Relaxed structures: P63/mmc Ti2AlC(0001) on P4/mmm CoPt(101)

3 cells of Ti2AlC(0001) on 2 of CoPt(101), with [01-10] along [1-1-1]; the film is strained by +1.1% and −0.1% in the plane and −0.2% along its normal. The learned potential PET-MAD placed the film on the substrate, for up to three pairs of terminations. DFT then relaxed up to 6 Å on each side of the interface, with the rest of the substrate held and the rest of the film rigid, and the same atoms of each slab alone.

The interface (6 Al, 6 C, 12 Co, 12 Pt and 12 Ti atoms), relaxed in r2SCAN+rVV10:
48
Lattice="2.6719 4.573 0 -2.6719 4.573 0 0 0 38.4" pbc="T T F"
Co 0 1.34 7.036
Pt -1.336 3.627 7.036
Pt 1.336 3.627 7.036
Co 0 5.913 7.036
Co 0 2.901 9.204
Pt -1.336 5.188 9.204
Pt 1.336 5.188 9.204
Co 0 7.474 9.204
Co 0 4.463 11.372
Pt -1.336 6.749 11.372
Pt 1.336 6.749 11.372
Co 0 9.036 11.372
Co -0.001 1.447 13.513
Pt -1.337 3.734 13.537
Pt 1.337 3.736 13.536
Co -0.001 6.018 13.511
Co -0.004 3.007 15.693
Pt -1.33 5.339 15.673
Pt 1.33 5.34 15.674
Co -0.008 7.62 15.712
Co -2.66 4.566 17.742
Co 0.018 4.469 17.791
Pt -1.311 6.832 17.971
Pt 1.306 6.84 17.955
Ti -0.034 2.339 20.135
Ti -0.067 5.425 20.094
Ti -0.062 8.365 20.087
C 0.833 3.867 21.261
C -1.844 5.364 21.253
C 0.836 6.899 21.302
Ti -0.947 3.861 22.409
Ti 1.727 5.37 22.406
Ti -0.955 6.901 22.424
Al -0.049 2.328 24.671
Al -0.049 5.377 24.671
Al -0.049 8.425 24.671
Ti -0.944 3.853 26.916
Ti 1.728 5.377 26.916
Ti -0.944 6.902 26.916
C 0.838 3.852 28.059
C -1.834 5.377 28.059
C 0.838 6.901 28.059
Ti -0.054 2.329 29.217
Ti -0.054 5.377 29.217
Ti -0.054 8.426 29.217
Al -0.943 3.857 31.446
Al 1.729 5.381 31.446
Al -0.943 6.906 31.446

The strained slab of P63/mmc Ti2AlC(0001) alone (6 Al, 6 C and 12 Ti atoms), relaxed in r2SCAN+rVV10:
24
Lattice="2.6719 4.573 0 -2.6719 4.573 0 0 0 25.6" pbc="T T F"
Ti -0.058 2.329 7.143
Ti -0.059 5.378 7.143
Ti -0.059 8.426 7.143
C 0.832 3.853 8.254
C -1.84 5.378 8.254
C 0.832 6.902 8.254
Ti -0.946 3.853 9.425
Ti 1.726 5.377 9.425
Ti -0.946 6.902 9.425
Al -0.054 2.329 11.684
Al -0.054 5.377 11.684
Al -0.054 8.426 11.684
Ti -0.948 3.854 13.928
Ti 1.724 5.378 13.928
Ti -0.948 6.902 13.928
C 0.833 3.853 15.071
C -1.839 5.378 15.071
C 0.833 6.902 15.071
Ti -0.059 2.329 16.229
Ti -0.058 5.378 16.229
Ti -0.058 8.427 16.229
Al -0.948 3.858 18.458
Al 1.724 5.382 18.458
Al -0.948 6.906 18.458

The interface (6 Al, 6 C, 12 Co, 12 Pt and 12 Ti atoms), relaxed in r2SCAN+rVV10:
48
Lattice="2.6719 4.573 0 -2.6719 4.573 0 0 0 38.4" pbc="T T F"
Co 0 1.34 7.141
Pt -1.336 3.627 7.141
Pt 1.336 3.627 7.141
Co 0 5.913 7.141
Co 0 2.901 9.309
Pt -1.336 5.188 9.309
Pt 1.336 5.188 9.309
Co 0 7.474 9.309
Co 0 4.463 11.478
Pt -1.336 6.749 11.478
Pt 1.336 6.749 11.478
Co 0 9.036 11.478
Co 0.019 1.432 13.629
Pt -1.331 3.706 13.648
Pt 1.339 3.736 13.639
Co -0.016 6.003 13.619
Co 0.066 3.003 15.809
Pt -1.337 5.258 15.809
Pt 1.335 5.359 15.777
Co -0.046 7.584 15.796
Co 2.53 4.526 17.896
Co 0.101 4.556 17.909
Pt -1.301 2.431 18.015
Pt -1.266 6.759 18.038
Al -1.535 4.949 19.945
Al 0.327 3.029 20.022
Al 1.109 5.611 20.001
Ti -0.024 7.573 22.169
Ti -0.023 1.47 22.274
Ti -0.025 4.529 22.279
C -0.932 2.999 23.387
C 1.762 4.509 23.387
C -0.909 6.063 23.386
Ti 0.87 2.998 24.526
Ti -1.81 4.517 24.526
Ti 0.862 6.055 24.526
Al -0.028 1.475 26.792
Al -0.028 4.524 26.792
Al -0.028 7.573 26.792
Ti 0.867 2.997 29.046
Ti -1.805 4.521 29.046
Ti 0.867 6.045 29.046
C -0.913 2.995 30.19
C 1.758 4.52 30.19
C -0.913 6.044 30.19
Ti -0.022 1.471 31.334
Ti -0.022 4.52 31.334
Ti -0.022 7.568 31.334

The strained slab of P63/mmc Ti2AlC(0001) alone (6 Al, 6 C and 12 Ti atoms), relaxed in r2SCAN+rVV10:
24
Lattice="2.6719 4.573 0 -2.6719 4.573 0 0 0 25.6" pbc="T T F"
Al 0.881 2.994 7.139
Al -1.791 4.519 7.139
Al 0.881 6.043 7.139
Ti -0.019 1.47 9.357
Ti -0.019 4.519 9.357
Ti -0.019 7.568 9.357
C -0.91 2.995 10.516
C 1.762 4.519 10.516
C -0.91 6.044 10.516
Ti 0.872 2.995 11.648
Ti -1.8 4.519 11.648
Ti 0.872 6.043 11.648
Al -0.025 1.472 13.916
Al -0.025 4.521 13.916
Al -0.025 7.57 13.916
Ti 0.869 2.994 16.171
Ti -1.803 4.518 16.171
Ti 0.869 6.042 16.171
C -0.911 2.993 17.314
C 1.761 4.517 17.314
C -0.911 6.041 17.314
Ti -0.02 1.468 18.458
Ti -0.02 4.517 18.458
Ti -0.02 7.566 18.458
